Relaxed structures from a DFT study of the reaction Si-O + H2 → Si-H + H-O of one molecule with one Si-O bond in phosphosilicate glass with one P to eight Si (modelled as Si32P4O74)

They can include metastable forms, forms that only their symmetry keeps from distorting, and reference structures, such as a clean host or a free molecule. Many lattices were held, and may come from another functional. Learned potentials proposed many of the starting structures, and made any amorphous part.

A cell of the film with the gas or its products, at a minimum along the reaction's path (2 H, 74 O, 4 P and 32 Si atoms), relaxed in r2SCAN+rVV10:
112
Lattice="12.0731 -0.0934 -0.0073 -0.094 11.4388 0.0469 -0.0072 0.0464 11.8446" pbc="T T T"
O 0.401 0.636 0.116
O 3.047 1.032 0.089
Si 4.112 5.921 0.175
O 5.59 1.632 0.284
O 1.346 3.062 0.341
O 9.95 10.997 0.35
Si 7.162 1.379 0.448
Si 8.583 10.154 0.405
O 7.616 4.795 0.458
O 7.347 11.201 0.539
Si 1.623 1.498 0.658
Si 1.464 4.602 0.747
O 4.046 9.852 0.739
O 10.005 2.704 0.788
P 6.975 6.061 0.776
O 3.024 4.996 0.918
O 5.447 5.982 1.125
O 8.625 9.211 1.724
O 7.657 2.138 1.804
O 7.621 6.776 2.024
O 6.071 8.809 2.034
O 1.609 1.243 2.245
Si 9.169 2.598 2.182
O 0.716 4.799 2.193
Si 4.68 9.585 2.179
O 0.748 7.366 2.369
Si 7.525 8.341 2.518
O 4.924 11.006 2.945
O 9.406 3.98 3.012
P 0.576 6.099 3.061
O 3.698 8.666 3.099
O 9.67 1.427 3.171
H 6.258 4.161 3.429
Si 1.139 0.334 3.47
O 1.824 10.379 3.582
O 11.557 11.287 3.568
O 11.242 5.816 3.724
H 6.595 4.653 3.876
O 7.719 8.504 4.116
Si 10.287 0.371 4.201
Si 10.321 4.551 4.211
O 1.64 5.83 4.198
Si 2.823 9.354 4.286
O 9.173 10.611 4.57
Si 5.067 11.122 4.558
O 1.546 1.267 4.722
O 11.346 3.432 4.797
O 4.83 1.228 4.942
O 6.557 10.728 4.998
Si 7.891 9.806 5.101
O 2.031 8.265 5.18
O 3.907 10.179 5.204
O 4.014 6.615 5.347
O 9.384 5.041 5.442
Si 2.381 6.694 5.36
O 10.628 1.062 5.632
Si 11.217 2.484 6.12
O 5.109 3.326 6.168
Si 1.709 1.378 6.294
P 4.697 1.839 6.379
O 6.104 5.662 6.619
Si 5.002 6.834 6.628
O 3.169 1.964 6.661
O 5.813 8.211 6.694
O 8.052 9.397 6.669
O 7.651 3.581 6.839
O 1.856 6.058 6.757
O 0.571 2.361 6.859
Si 9.084 4.324 6.872
O 1.485 11.283 6.915
Si 6.176 4.136 7.118
O 10.216 3.202 7.155
O 5.448 1.152 7.422
Si 6.88 8.924 7.697
O 4.056 6.806 7.949
O 9.091 5.388 8.077
O 3.503 10.5 8.066
Si 2.686 5.957 8.151
P 2.017 10.887 8.334
O 6.123 10.137 8.441
O 3.139 4.449 8.528
O 5.755 4.041 8.668
O 1.268 9.545 8.654
O 7.436 7.946 8.871
Si 4.726 10.431 9.174
O 1.932 0.5 9.29
O 11.402 5.588 9.305
O 1.834 6.568 9.354
Si 4.388 4.124 9.532
Si 9.811 5.393 9.527
O 4.854 0.256 10.098
O 4.319 9.146 10.09
Si 0.454 6.434 10.178
Si 0.625 9.389 10.184
O 11.522 10.389 10.244
O 4.073 2.759 10.27
O 9.61 3.986 10.271
O 9.236 6.686 10.32
O 10.53 1.483 10.387
Si 8.047 7.778 10.363
O -0.049 7.948 10.414
O 4.529 5.335 10.6
O 8.456 9.235 10.937
O 8.021 2.016 11.046
Si 11.164 0.186 11.136
Si 4.366 1.416 11.096
Si 9.536 2.596 11.065
O 1.888 9.488 11.191
O 6.956 7.179 11.45
Si 3.409 8.981 11.415
O 0.724 5.602 11.527
O 3.473 7.43 11.847

A cell of the film with the gas or its products, at a minimum along the reaction's path (2 H, 74 O, 4 P and 32 Si atoms), relaxed in r2SCAN+rVV10:
112
Lattice="12.0731 -0.0934 -0.0073 -0.094 11.4388 0.0469 -0.0072 0.0464 11.8446" pbc="T T T"
O 2.923 1.076 0.025
Si 4.08 5.92 0.128
O 0.319 0.625 0.296
Si 7.013 1.007 0.343
O 5.481 1.465 0.257
Si 8.555 10.047 0.29
O 7.567 4.891 0.432
O 9.853 10.981 0.442
O 1.224 3.079 0.468
Si 1.562 1.516 0.74
O 4.021 9.831 0.717
Si 1.434 4.638 0.756
P 6.928 6.151 0.771
O 3.022 4.947 0.856
O 9.81 2.775 0.982
O 5.396 6.058 1.092
O 8.433 9.246 1.682
O 7.445 1.064 1.914
O 7.524 6.827 2.063
O 0.725 4.973 2.197
O 5.902 8.799 2.246
Si 4.537 9.631 2.213
O 1.715 1.22 2.315
O 0.788 7.534 2.344
Si 9.164 3.086 2.445
H 6.834 1.518 2.505
H 7.755 3.45 2.473
Si 7.414 8.391 2.574
O 4.798 11.081 2.92
O 9.967 4.383 3.028
P 0.763 6.276 3.071
O 3.434 8.833 3.093
O 11.468 0.252 3.403
Si 0.998 0.473 3.538
O 9.436 1.895 3.525
O 1.474 10.431 3.833
O 2.027 5.991 3.971
O 11.643 6.032 4.075
O 7.762 8.61 4.139
Si 10.155 0.664 4.261
Si 10.658 4.769 4.413
Si 2.638 9.473 4.357
Si 4.973 11.191 4.532
O 9.064 10.858 4.555
O 1.427 1.407 4.787
O 4.817 1.325 4.881
O 11.551 3.558 5.024
O 6.449 10.753 4.967
Si 7.855 9.944 5.092
O 3.775 10.318 5.192
Si 2.541 6.756 5.305
O 4.165 6.765 5.323
O 2.032 8.294 5.284
O 9.572 5.16 5.561
O 10.663 1.154 5.729
O 5.125 3.386 6.156
P 4.702 1.897 6.34
Si 11.282 2.543 6.272
Si 1.705 1.419 6.351
O 3.18 2.011 6.642
O 1.984 5.967 6.611
O 7.684 3.633 6.716
O 6.142 5.714 6.681
Si 5.068 6.908 6.664
O 5.875 8.277 6.739
O 8.053 9.56 6.669
Si 9.118 4.361 6.905
O 1.513 11.29 6.883
O 0.599 2.347 7.057
Si 6.221 4.168 7.104
O 5.462 1.165 7.344
O 10.229 3.242 7.268
Si 6.939 9.005 7.722
O 4.047 6.854 7.931
Si 2.711 5.932 8.068
O 3.474 10.412 8.051
O 8.997 5.338 8.171
P 2.004 10.875 8.309
O 3.219 4.451 8.471
O 6.133 10.166 8.5
O 1.181 9.582 8.639
O 5.822 4.009 8.66
O 7.522 7.987 8.854
O 1.953 0.509 9.25
O 1.755 6.503 9.212
Si 4.693 10.393 9.167
O 11.343 5.497 9.337
Si 4.441 4.132 9.505
Si 9.759 5.287 9.598
O 4.72 0.259 10.023
Si 0.423 6.403 10.116
O 4.313 9.112 10.094
Si 0.575 9.395 10.181
O 4.085 2.794 10.273
Si 8.104 7.732 10.346
O -0.069 7.928 10.338
O 11.502 10.416 10.35
O 9.523 3.913 10.372
O 9.201 6.57 10.392
O 10.461 1.501 10.597
O 4.558 5.361 10.559
O 8.756 9.094 10.886
Si 4.256 1.401 11.044
O 7.918 1.984 11.232
O 1.86 9.485 11.16
Si 11.105 0.177 11.278
Si 9.422 2.583 11.262
Si 3.371 8.961 11.398
O 0.75 5.617 11.483
O 6.951 7.295 11.462
O 3.383 7.404 11.807
O 7.198 10.941 11.825

A cell of the film after the reaction (2 H, 74 O, 4 P and 32 Si atoms), relaxed in r2SCAN+rVV10:
112
Lattice="12.0731 -0.0934 -0.0073 -0.094 11.4388 0.0469 -0.0072 0.0464 11.8446" pbc="T T T"
O 2.927 1.081 0.029
Si 4.082 5.918 0.125
O 0.325 0.616 0.302
Si 7.019 1.009 0.338
O 5.485 1.464 0.259
Si 8.555 10.047 0.291
O 7.57 4.89 0.431
O 9.852 10.981 0.443
O 1.221 3.077 0.467
Si 1.564 1.515 0.743
O 4.026 9.832 0.715
Si 1.432 4.636 0.75
O 3.021 4.945 0.848
P 6.929 6.149 0.771
O 9.8 2.775 0.99
O 5.396 6.054 1.091
O 8.429 9.247 1.684
O 7.463 1.087 1.905
O 7.524 6.825 2.064
O 0.725 4.975 2.192
Si 4.537 9.631 2.212
O 1.716 1.221 2.319
O 0.788 7.536 2.344
O 5.899 8.794 2.251
H 6.805 1.45 2.509
Si 9.15 3.089 2.452
H 7.745 3.463 2.49
Si 7.414 8.389 2.576
O 4.805 11.081 2.92
O 9.963 4.385 3.031
P 0.765 6.277 3.068
O 3.429 8.838 3.088
O 11.463 0.259 3.401
Si 0.994 0.475 3.539
O 9.428 1.902 3.537
O 1.466 10.431 3.833
O 2.031 5.991 3.966
O 11.646 6.03 4.073
O 7.762 8.609 4.141
Si 10.152 0.668 4.264
Si 10.659 4.77 4.413
Si 2.631 9.473 4.354
Si 4.971 11.188 4.534
O 9.061 10.86 4.556
O 1.424 1.406 4.789
O 4.815 1.323 4.88
O 11.55 3.557 5.024
O 6.446 10.749 4.97
Si 7.854 9.944 5.094
O 3.77 10.317 5.189
Si 2.541 6.756 5.301
O 4.165 6.772 5.319
O 2.027 8.293 5.279
O 9.577 5.165 5.565
O 10.665 1.152 5.731
O 5.125 3.386 6.152
P 4.702 1.898 6.338
Si 11.281 2.544 6.273
Si 1.704 1.421 6.353
O 3.18 2.012 6.642
O 1.987 5.964 6.607
O 7.684 3.634 6.707
O 6.142 5.715 6.673
Si 5.068 6.91 6.661
O 5.876 8.278 6.74
O 8.054 9.56 6.671
Si 9.118 4.361 6.904
O 1.51 11.294 6.888
O 0.6 2.352 7.059
Si 6.222 4.169 7.097
O 5.461 1.166 7.344
O 10.227 3.241 7.268
Si 6.939 9.005 7.724
O 4.048 6.852 7.927
O 3.475 10.42 8.05
Si 2.712 5.929 8.064
O 8.99 5.332 8.174
P 2.004 10.88 8.313
O 3.222 4.448 8.47
O 6.133 10.167 8.501
O 1.185 9.584 8.643
O 5.825 4.012 8.654
O 7.521 7.989 8.856
O 1.755 6.5 9.207
Si 4.692 10.395 9.167
O 1.954 0.512 9.255
O 11.341 5.5 9.328
Si 4.446 4.133 9.502
Si 9.759 5.287 9.597
O 4.722 0.259 10.026
Si 0.422 6.402 10.11
O 4.308 9.113 10.09
Si 0.576 9.395 10.183
O 4.093 2.795 10.273
Si 8.104 7.732 10.348
O -0.067 7.927 10.335
O 9.532 3.914 10.379
O 9.2 6.569 10.392
O 11.503 10.415 10.352
O 10.471 1.505 10.607
O 4.562 5.362 10.555
O 8.758 9.092 10.889
Si 4.26 1.402 11.046
O 7.925 1.981 11.223
O 1.86 9.483 11.165
Si 11.109 0.176 11.283
Si 9.427 2.584 11.267
Si 3.372 8.961 11.398
O 0.748 5.613 11.476
O 6.951 7.295 11.463
O 3.387 7.404 11.807
O 7.198 10.941 11.823

A cell of the film after the reaction (2 H, 74 O, 4 P and 32 Si atoms), relaxed in r2SCAN+rVV10:
112
Lattice="11.4814 -0.0971 -0.2241 -0.0976 11.6864 0.1578 -0.2229 0.1594 11.5289" pbc="T T T"
O 10.462 3.459 -0.083
Si 5.191 1.092 -0.002
O 8.957 8.336 0.016
Si 3.521 8.164 0.19
O 7.89 3.561 0.363
Si 11.284 2.218 0.5
Si 9.278 4.394 0.491
O 10.24 0.968 0.668
P 5.995 7.114 0.793
O 4.428 6.981 0.898
O 8.348 10.867 0.944
O 2.236 0.036 1.006
O 6.492 8.402 1.267
O 3.219 9.298 1.279
O 1.574 4.889 1.377
O 0.31 8.272 1.363
O 6.622 5.868 1.492
O 5.541 1.036 1.573
O 10.627 10.44 1.68
P 9.524 11.535 1.755
O 9.616 4.813 2.001
Si 2.67 10.544 2.133
O 0.451 2.72 2.18
P 1.495 3.89 2.429
Si 0.053 9.349 2.531
O 2.812 3.082 2.701
O 5.304 3.993 2.711
O 9.232 0.323 2.914
Si 5.138 0.46 3.03
Si 6.297 5.226 2.968
O 1.434 10.017 3.027
O 3.807 11.112 3.102
O 10.785 8.561 3.519
Si 4.182 3.222 3.585
Si 9.256 4.894 3.569
O 7.649 4.731 3.693
O 1.064 4.463 3.827
O 5.493 6.371 3.776
O 4.694 1.735 3.933
O 6.242 11.331 3.875
O 9.665 6.321 4.185
H 5.931 7.096 4.239
O 10.093 3.745 4.343
Si 10.678 7.467 4.688
O 3.868 4.071 4.896
Si 0.173 3.736 4.994
O 0.723 2.217 5.078
O 8.071 9.847 5.169
Si 7.028 11.083 5.241
O 0.61 6.927 5.327
O 3.206 6.63 5.419
O 7.754 0.778 5.594
Si 4.122 5.35 5.862
H 5.541 5.613 6.035
O 10.071 8.244 5.96
O 1.922 8.988 5.989
O 10.308 0.907 6.072
Si 1.952 7.369 6.132
Si 0.415 1.27 6.366
Si 8.686 8.945 6.372
O 6 10.652 6.446
O 1.132 11.579 6.355
O 0.372 4.411 6.457
Si 8.851 1.335 6.614
O 7.627 7.76 6.723
O 3.599 10.885 6.691
O 8.62 2.916 6.789
Si 2.055 10.346 6.83
O 4.66 8.629 7.246
O 3.563 4.835 7.301
P 4.825 10.081 7.255
O 8.503 5.38 7.568
O 8.997 9.868 7.648
O 0.781 2.17 7.695
O 1.938 6.888 7.695
Si 0.429 3.751 7.963
Si 7.671 6.713 7.953
O 8.746 0.674 8.102
Si 8.879 3.888 8.056
O 10.454 3.799 8.441
Si 2.67 5.611 8.403
O 6.177 6.278 8.38
O 1.745 9.998 8.377
O 11.058 11.275 8.614
O 5.025 10.699 8.679
Si 9.458 11.021 8.671
O 1.521 4.546 8.864
O 8.453 7.477 9.144
O 7.946 3.428 9.298
Si 0.931 10.799 9.514
O 3.742 6.063 9.555
Si 5.349 5.921 9.712
O 1.99 0.293 9.883
O 5.687 4.436 10.226
Si 5.154 10.214 10.23
O 9.155 10.626 10.182
O 10.829 7.419 10.303
Si 6.878 3.384 10.512
Si 9.23 7.318 10.54
O 4.151 8.981 10.505
O 6.704 9.889 10.462
O 6.157 1.953 10.698
O 6.015 6.96 10.81
O 0.563 9.844 10.751
O 8.896 5.863 11.114
Si 2.099 1.16 11.239
O 1.937 7.668 11.167
Si 8.115 9.959 11.218
O 4.702 11.42 11.176
O 3.515 1.955 11.274
O 0.799 2.123 11.266
Si 0.476 8.335 11.329

A cell of the film with the gas or its products, at a minimum along the reaction's path (2 H, 74 O, 4 P and 32 Si atoms), relaxed in r2SCAN+rVV10:
112
Lattice="11.4814 -0.0971 -0.2241 -0.0976 11.6864 0.1578 -0.2229 0.1594 11.5289" pbc="T T T"
O 10.376 3.492 -0.093
Si 5.201 1.029 -0.038
O 9.067 8.382 -0.04
Si 3.522 8.199 0.193
O 7.781 3.599 0.299
Si 11.245 2.265 0.456
Si 9.174 4.413 0.472
O 10.249 0.983 0.649
O 8.352 10.88 0.871
O 2.164 0.159 1.066
P 5.89 7.099 1.095
O 3.086 9.447 1.083
O 1.487 4.952 1.236
O 4.32 7.138 1.17
O 6.517 8.414 1.165
O 0.368 8.252 1.322
O 5.47 1.041 1.559
O 10.635 10.424 1.563
P 9.534 11.519 1.697
O 9.45 4.818 1.994
O 0.381 2.803 2.138
Si 2.591 10.588 2.094
O 6.365 6.174 2.245
P 1.44 3.968 2.303
O 2.766 3.157 2.526
Si 0.025 9.329 2.462
O 9.254 0.259 2.875
O 5.269 3.94 2.893
Si 5.049 0.446 3.007
O 1.387 10.011 2.999
O 3.786 11.028 3.054
O 10.695 8.539 3.407
Si 6.2 5.12 3.482
Si 4.016 3.176 3.576
Si 9.218 4.85 3.586
O 1.056 4.556 3.706
O 4.465 1.671 3.907
O 7.657 4.59 3.887
O 6.171 11.39 3.889
O 9.64 6.284 4.174
O 10.136 3.707 4.263
Si 10.602 7.491 4.622
O 5.494 5.74 4.806
Si 0.222 3.774 4.879
O 3.558 4.019 4.872
O 0.802 2.268 4.989
O 3.087 6.707 5.142
O 7.978 9.884 5.165
Si 7.008 11.175 5.228
O 0.551 7.029 5.298
O 7.799 0.887 5.451
Si 4.045 5.452 5.496
O 10.351 0.93 5.946
O 9.982 8.284 5.867
O 1.942 9.08 5.909
Si 1.937 7.463 6.007
Si 0.446 1.33 6.273
O 0.435 4.494 6.31
Si 8.599 8.947 6.334
O 1.184 11.653 6.309
Si 8.905 1.377 6.5
O 6.041 10.868 6.523
O 7.586 7.748 6.74
O 3.632 10.966 6.661
O 8.766 2.957 6.764
Si 2.095 10.416 6.783
O 3.982 5.213 7.097
O 4.737 8.707 7.05
P 4.859 10.153 7.21
O 0.741 2.251 7.607
O 8.33 5.351 7.649
O 2.076 6.956 7.556
O 8.949 9.831 7.623
Si 0.506 3.864 7.819
O 8.728 0.641 7.938
Si 7.668 6.778 8.024
Si 8.952 3.919 8.053
Si 2.888 5.702 8.218
O 10.561 4.043 8.341
O 1.799 10.047 8.329
O 11.052 11.219 8.478
O 1.773 4.554 8.561
Si 9.444 11.017 8.573
O 6.216 6.579 8.684
O 4.973 10.642 8.691
O 8.628 7.514 9.093
O 8.108 3.296 9.304
H 10.637 1.679 9.504
O 3.787 6.023 9.541
Si 0.893 10.765 9.455
H 9.924 1.705 9.705
Si 5.372 5.861 9.844
O 1.864 0.276 9.927
O 5.744 4.296 9.919
O 9.168 10.713 10.113
Si 5.21 10.139 10.22
Si 6.912 3.297 10.408
O 10.896 7.246 10.352
O 6.774 9.836 10.364
Si 9.293 7.305 10.533
O 4.28 8.852 10.529
O 0.492 9.742 10.623
O 6.189 1.873 10.667
O 8.8 5.896 11.113
O 1.994 7.65 11.112
Si 8.171 9.975 11.14
Si 2.061 1.194 11.237
O 3.531 1.883 11.179
O 4.764 11.334 11.189
O 0.827 2.243 11.274
O 5.885 6.467 11.29
Si 0.515 8.266 11.288

A cell of the film with the gas or its products, at a minimum along the reaction's path (2 H, 74 O, 4 P and 32 Si atoms), relaxed in r2SCAN+rVV10:
112
Lattice="11.4814 -0.0971 -0.2241 -0.0976 11.6864 0.1578 -0.2229 0.1594 11.5289" pbc="T T T"
O 3.547 1.603 -0.025
O 7.872 3.509 0.027
O 9.079 8.394 -0.036
O 4.9 11.081 0.086
Si 4.97 0.935 0.405
Si 11.17 2.114 0.396
Si 9.223 4.297 0.371
Si 3.547 8.04 0.4
O 9.987 1.041 0.728
O 1.583 4.714 0.929
P 6.019 6.913 0.97
O 8.281 10.803 0.97
O 4.448 6.835 1.068
O 6.579 8.206 1.341
O 0.278 8.273 1.312
O 2.041 11.455 1.277
O 10.64 10.52 1.543
O 3.205 9.101 1.554
O 6.521 5.724 1.847
P 9.439 11.501 1.77
O 9.476 4.509 1.945
O 5.192 0.944 1.992
O 0.473 2.648 1.992
P 1.51 3.842 2.084
Si 2.547 10.343 2.342
O 2.836 3.098 2.454
Si -0.113 9.331 2.451
O 9.196 0.163 2.979
O 5.373 3.666 2.958
O 1.242 9.85 3.148
Si 6.288 4.958 3.279
O 10.414 8.569 3.303
Si 4.776 0.394 3.445
O 1.053 4.543 3.411
O 3.563 10.932 3.435
Si 9.278 4.755 3.524
Si 3.984 3.15 3.613
O 7.717 4.516 3.859
O 9.696 6.223 4.029
O 4.162 1.677 4.237
O 10.243 3.701 4.282
O 5.511 5.889 4.355
O 5.931 11.483 4.389
Si 10.509 7.52 4.524
Si 0.366 3.782 4.686
O 3.534 4.218 4.726
O 0.884 2.249 4.795
O 3.098 6.871 4.845
O 0.538 7.23 5.144
Si 4.128 5.67 5.178
O 7.913 10.044 5.353
Si 6.978 11.336 5.579
O 7.886 1.023 5.66
Si 1.977 7.576 5.79
O 9.874 8.267 5.789
O 2.14 9.182 5.769
O 10.506 0.964 5.98
O 0.831 4.555 6.02
Si 0.608 1.371 6.141
O 1.326 11.685 6.206
Si 8.61 9.039 6.404
Si 9.112 1.5 6.588
Si 2.212 10.455 6.729
O 9.117 3.081 6.844
O 4.299 5.57 6.778
O 3.748 11.031 6.81
O 7.563 7.893 6.862
O 6.176 11.059 7.003
O 8.86 5.628 7.276
O 2.182 7.02 7.316
O 1.041 2.326 7.402
O 4.901 8.851 7.444
Si 0.963 3.956 7.537
P 4.928 10.307 7.556
O 9.147 9.907 7.655
Si 9.493 4.263 7.894
Si 3.187 5.887 7.928
Si 7.87 6.734 7.937
O 8.944 0.786 8.058
O 11.106 4.314 8.086
O 2.28 4.568 8.23
O 1.754 9.99 8.207
O 6.554 6.027 8.527
Si 9.55 11.078 8.67
O 11.148 11.31 8.669
H 7.708 1.829 8.957
O 4.819 10.837 9.026
O 7.129 2.603 9.055
H 8.96 4.079 9.227
O 8.627 7.475 9.153
O 4.02 6.25 9.272
Si 0.992 10.672 9.446
Si 5.508 5.802 9.725
O 1.997 11.728 10.131
O 5.487 4.254 10.166
O 9.074 10.763 10.159
O 10.909 7.183 10.371
Si 6.58 3.104 10.481
O 6.674 9.834 10.521
Si 5.105 10.176 10.498
Si 9.308 7.283 10.585
O 0.569 9.611 10.565
O 4.175 8.883 10.733
O 6.074 6.659 11.015
O 0.604 1.74 11.205
O 5.935 1.855 11.232
Si 8.125 9.965 11.192
Si 1.977 0.886 11.342
O 10.226 3.563 11.303
O 8.862 5.907 11.253
O 1.999 7.545 11.306
Si 0.527 8.188 11.32

A cell of the film after the reaction (2 H, 74 O, 4 P and 32 Si atoms), relaxed in r2SCAN+rVV10:
112
Lattice="11.4814 -0.0971 -0.2241 -0.0976 11.6864 0.1578 -0.2229 0.1594 11.5289" pbc="T T T"
Si 1.928 0.517 -0.022
O 5.567 2.384 0.105
O 2.173 7.728 0.097
Si 4.771 1.05 0.413
Si 11.082 2.038 0.436
O 7.811 3.504 0.405
Si 9.189 4.325 0.415
Si 3.567 8.367 0.562
O 9.994 0.933 0.902
O 1.631 4.688 0.869
O 0.126 9.222 0.866
O 8.358 10.688 0.853
P 5.995 7.057 1.007
O 4.432 7.113 1.189
O 6.639 8.33 1.306
O 1.745 11.605 1.64
O 3.337 9.491 1.689
O 0.496 2.635 1.935
O 9.588 4.846 1.888
O 6.479 5.872 1.892
P 9.143 11.528 1.901
O 4.849 0.742 1.986
P 1.534 3.827 2.029
Si 11.266 9.308 2.205
O 2.85 3.075 2.429
O 10.287 10.588 2.402
Si 2.409 10.461 2.586
O 8.419 0.4 2.8
O 5.366 3.725 2.897
O 10.638 7.988 2.855
Si 6.312 4.982 3.249
O 1.159 9.679 3.233
O 1.07 4.535 3.356
Si 4.641 0.401 3.539
Si 9.319 4.763 3.485
Si 3.997 3.207 3.584
O 7.755 4.472 3.722
O 3.294 11.061 3.787
O 10.254 3.587 4.086
O 4.23 1.781 4.287
O 9.733 6.102 4.279
O 5.614 5.855 4.423
Si 10.659 7.414 4.373
O 5.843 11.451 4.365
Si 0.36 3.752 4.61
O 0.931 2.244 4.733
O 3.523 4.298 4.662
O 3.233 6.937 4.89
O 0.649 7.163 5.143
Si 4.201 5.682 5.194
O 7.938 10.028 5.155
O 10.062 8.52 5.376
Si 6.999 11.304 5.45
O 7.915 0.976 5.574
Si 2.059 7.574 5.817
O 2.14 9.177 5.81
O 10.544 0.905 5.865
O 0.711 4.515 5.989
Si 0.643 1.356 6.068
O 1.405 11.705 6.103
Si 8.789 9.099 6.165
Si 9.15 1.438 6.487
Si 2.332 10.52 6.644
O 3.89 11.027 6.624
O 9.148 3.031 6.681
O 7.901 7.872 6.715
O 4.344 5.484 6.789
O 6.302 10.98 6.925
O 2.265 6.996 7.336
O 4.958 8.817 7.322
O 1.028 2.297 7.35
O 8.774 5.483 7.357
O 9.297 9.981 7.414
P 5.015 10.273 7.433
Si 0.912 3.924 7.504
Si 9.451 4.108 7.858
Si 3.228 5.814 7.931
Si 8.061 6.821 7.919
O 9.019 0.789 7.993
O 11.055 4.226 8.104
O 2.237 4.542 8.181
O 2.009 10.228 8.189
O 6.628 6.514 8.571
Si 9.618 11.058 8.559
O -0.262 11.397 8.831
O 4.843 10.827 8.884
O 9.062 7.45 9.035
H 8.839 3.67 9.111
H 7.855 1.838 9.296
O 4.091 6.109 9.273
Si 0.954 10.476 9.354
Si 5.652 5.901 9.684
O 0.38 9.054 9.84
O 7.132 1.881 9.935
O 6.025 4.347 9.881
O 9.131 10.61 10.014
O 6.696 9.798 10.38
Si 5.178 10.326 10.402
Si 9.355 7.167 10.595
O 1.709 11.161 10.601
Si 6.568 3.122 10.794
O 4.149 9.153 10.835
O 8.71 5.745 10.975
O 10.922 6.992 10.951
O 5.96 6.701 11.081
Si 8.142 9.881 11.07
O 0.399 1.578 11.169
Si 0.45 8.329 11.279
O 3.049 1.537 11.426
O 10.109 3.479 11.358
O 8.756 8.427 11.413
O 5.02 11.592 11.356

A cell of the film with the gas or its products, at a minimum along the reaction's path (2 H, 74 O, 4 P and 32 Si atoms), relaxed in r2SCAN+rVV10:
112
Lattice="12.1253 0.0608 -0.2685 0.059 11.2453 0.1404 -0.2671 0.1407 11.6367" pbc="T T T"
O 11.12 3.546 0.111
O 2.454 3.963 0.103
Si 11.054 7.203 0.097
O 3.112 10.44 0.087
O 5.11 8.785 0.309
Si 9.142 9.688 0.345
Si 6.532 8.02 0.364
O 7.19 2.035 0.569
O 5.445 0.094 0.685
O 7.693 9.081 0.741
Si 3.573 3.08 0.843
Si 4.45 10.122 0.917
O 0.98 0.132 1.294
O 6.384 6.816 1.419
O 9.737 10.411 1.639
O 2.867 1.9 1.68
O 11.087 6.776 1.667
O 4.365 4.044 1.865
Si 7.661 2.336 2.102
O 8.533 3.704 2.269
Si 1.624 1.147 2.383
O 4.124 9.886 2.468
O 1.732 6.559 2.65
O 8.583 1.181 2.729
O 0.487 2.159 2.902
O 6.296 2.588 2.972
Si 6.036 6.756 2.996
P 10.597 6.963 3.13
Si 9.262 10.939 3.088
Si 5.281 3.835 3.168
O 6.081 5.215 3.443
O 9.524 5.87 3.353
O 4.616 7.458 3.398
O 10.158 8.291 3.502
O 2.226 0.382 3.649
Si 9.28 4.267 3.583
O 7.206 7.568 3.747
O 8.042 10.119 3.727
O 10.737 3.631 3.791
Si 4.344 9.018 3.807
P 1.21 5.979 3.866
O 1.15 4.432 3.95
O 11.848 6.475 3.99
Si 0.147 3.137 4.12
O 10.546 10.957 4.058
O 4.336 3.573 4.455
Si 7.225 8.998 4.504
O 5.68 9.514 4.595
O 3.043 9.294 4.728
O 8.391 4.022 4.909
O 2.026 6.427 5.146
Si 2.274 10.683 5.083
Si 11.293 10.644 5.448
O 0.459 2.453 5.543
O 0.757 10.372 5.507
Si 4.565 3.868 6.024
O 7.859 8.719 5.952
O 2.999 0.223 6.116
O 10.929 0.715 6.204
O 6.102 4.261 6.296
Si 7.705 4.5 6.3
O 10.796 9.361 6.303
O 3.673 5.168 6.492
O 8.092 6.058 6.482
Si 11.788 2.018 6.596
P 2.231 5.764 6.582
O 4.04 2.591 6.824
H 4.709 9.282 6.871
O 1.157 4.862 6.967
H 4.173 8.781 6.975
Si 8.001 7.562 7.064
Si 3.845 1.035 7.207
O 10.775 3.127 7.182
O 5.296 0.382 7.426
O 8.246 3.598 7.536
O 2.418 7.031 7.47
O 9.312 7.933 7.934
Si 10.491 9.037 7.856
O 0.68 1.497 8.011
O 6.677 7.62 7.96
Si 9.593 3.118 8.28
O 7.722 11.211 8.415
O 10.168 10.409 8.635
O 3.113 0.981 8.653
O 11.752 8.423 8.658
Si 6.185 11.227 8.887
O 9.474 1.69 9.023
Si 1.794 1.779 9.126
Si 2.845 7.188 9.061
O 4.399 7.463 9.12
O 2.072 3.355 9.236
Si 5.849 8.127 9.221
Si 9.077 11.388 9.27
O 9.92 4.232 9.416
O 5.754 9.74 9.351
O 2.057 8.406 9.737
O 2.489 5.831 9.813
O 5.956 1.064 9.947
O 0.098 4.842 10.244
Si 0.539 8.637 10.228
Si 1.698 4.522 10.27
O 6.579 7.55 10.545
O 1.327 1.281 10.581
P 10.822 4.611 10.625
O 0.402 10.127 10.825
O 8.785 10.923 10.795
O 10.24 6.037 10.938
O 4.379 2.579 11.436
O 0.129 7.62 11.431
Si 5.621 1.525 11.462
O 9.808 8.589 11.495
Si 1.35 11.175 11.603
